Relaxed surfaces of GaSbHf2O8 (Immm)

Miller indices refer to the conventional cell with roughly a = 6.7 Å, b = 6.7 Å, c = 6.3 Å. A slab's termination, or an adsorbate's site, needn't be the most stable one. Unless it was free, the lattice is the bulk crystal's, which may come from another functional.

A (100) slab (4 Ga, 8 Hf, 32 O and 4 Sb atoms), relaxed in r2SCAN:
48
Lattice="6.2768 0 0 0 6.7468 0 0 0 27.6609" pbc="T T F"
O 0 0 7.43
O 3.138 0 7.482
Hf 1.545 0 8.607
Hf 4.732 0 8.607
O 1.548 2.155 8.721
O 4.728 2.155 8.721
O 1.548 4.592 8.721
O 4.728 4.592 8.721
Sb 0 3.373 8.996
Ga 3.138 3.373 9.051
O 0 0 10.117
O 3.138 0 10.115
O 0 3.373 10.907
O 3.138 3.373 10.901
Ga 0 0 11.998
Sb 3.138 0 12.045
O 1.605 1.291 12.147
O 4.672 1.291 12.147
O 1.605 5.456 12.147
O 4.672 5.456 12.147
Hf 1.612 3.373 12.312
Hf 4.665 3.373 12.312
O 0 3.373 13.585
O 3.138 3.373 13.614
O 0 0 14.047
O 3.138 0 14.076
Hf 1.527 0 15.349
Hf 4.75 0 15.349
O 1.533 2.083 15.514
O 4.744 2.083 15.514
O 1.533 4.664 15.514
O 4.744 4.664 15.514
Sb 0 3.373 15.616
Ga 3.138 3.373 15.663
O 0 0 16.76
O 3.138 0 16.754
O 0 3.373 17.546
O 3.138 3.373 17.544
Ga 0 0 18.61
Sb 3.138 0 18.665
O 1.59 1.219 18.94
O 4.687 1.219 18.94
O 1.59 5.528 18.94
O 4.687 5.528 18.94
Hf 1.593 3.373 19.054
Hf 4.683 3.373 19.054
O 0 3.373 20.179
O 3.138 3.373 20.231

A (010) slab (4 Ga, 8 Hf, 32 O and 4 Sb atoms), relaxed in r2SCAN:
48
Lattice="6.2768 0 0 0 6.6352 0 0 0 27.6726" pbc="T T F"
O 1.612 0 7.368
O 4.665 0 7.368
Ga 0 0 8.296
Sb 3.138 0 8.539
O 0 2.017 8.633
O 3.138 2.05 8.635
O 0 4.618 8.633
O 3.138 4.585 8.635
Hf 1.531 3.318 8.974
Hf 4.746 3.318 8.974
O 1.69 0 9.979
O 4.586 0 9.979
O 1.506 3.318 10.929
O 4.771 3.318 10.929
Hf 1.616 0 11.968
Hf 4.661 0 11.968
O 0 1.339 12.133
O 3.138 1.371 12.147
O 0 5.296 12.133
O 3.138 5.264 12.147
Sb 0 3.318 12.29
Ga 3.138 3.318 12.347
O 1.546 3.318 13.499
O 4.731 3.318 13.499
O 1.593 0 14.173
O 4.684 0 14.173
Ga 0 0 15.325
Sb 3.138 0 15.383
O 0 1.947 15.526
O 3.138 1.979 15.54
O 0 4.689 15.526
O 3.138 4.657 15.54
Hf 1.523 3.318 15.704
Hf 4.754 3.318 15.704
O 1.633 0 16.743
O 4.644 0 16.743
O 1.448 3.318 17.694
O 4.829 3.318 17.694
Hf 1.607 0 18.699
Hf 4.67 0 18.699
O 0 1.267 19.037
O 3.138 1.301 19.039
O 3.138 5.335 19.039
O 0 5.368 19.037
Sb 0 3.318 19.134
Ga 3.138 3.318 19.377
O 1.527 3.318 20.305
O 4.75 3.318 20.305

A (110) slab (3 Ga, 6 Hf, 24 O and 3 Sb atoms), relaxed in r2SCAN with the first 16 atoms held:
36
Lattice="5.6777 0 0 -2.2081 5.2307 0 0 0 28.6872" pbc="T T F"
O 4.399 0.848 11.726
O 0.443 3.472 11.709
O 1.513 0.92 12.231
O 3.211 3.48 12.231
Ga 5.546 0.087 13.126
Sb 1.603 2.703 13.126
O -0.004 1.926 14.02
O 1.694 4.485 14.02
O 2.764 1.933 14.542
O -1.192 4.557 14.526
Hf 2.651 0.074 15.491
Hf 4.432 2.759 15.491
O 4.32 0.901 16.44
O 0.39 3.507 16.456
O 1.41 0.908 16.962
O 3.182 3.579 16.962
O 1.347 0.966 7.38
O 3.103 3.614 7.38
Ga 1.824 2.556 8.329
Sb 5.652 0.017 8.375
O -0.093 1.856 9.218
O 1.723 4.594 9.218
O 2.782 1.921 9.83
O -1.128 4.514 9.816
Hf 2.773 0.092 10.759
Hf 4.463 2.64 10.759
Sb 5.481 0.13 17.844
Ga 1.556 2.734 17.865
O -0.166 1.947 18.711
O 1.611 4.627 18.711
O 2.546 2.077 19.34
O -1.38 4.682 19.33
Hf 2.701 0.122 20.186
Hf 4.407 2.695 20.186
O 4.052 1.078 21.224
O 0.036 3.742 21.212
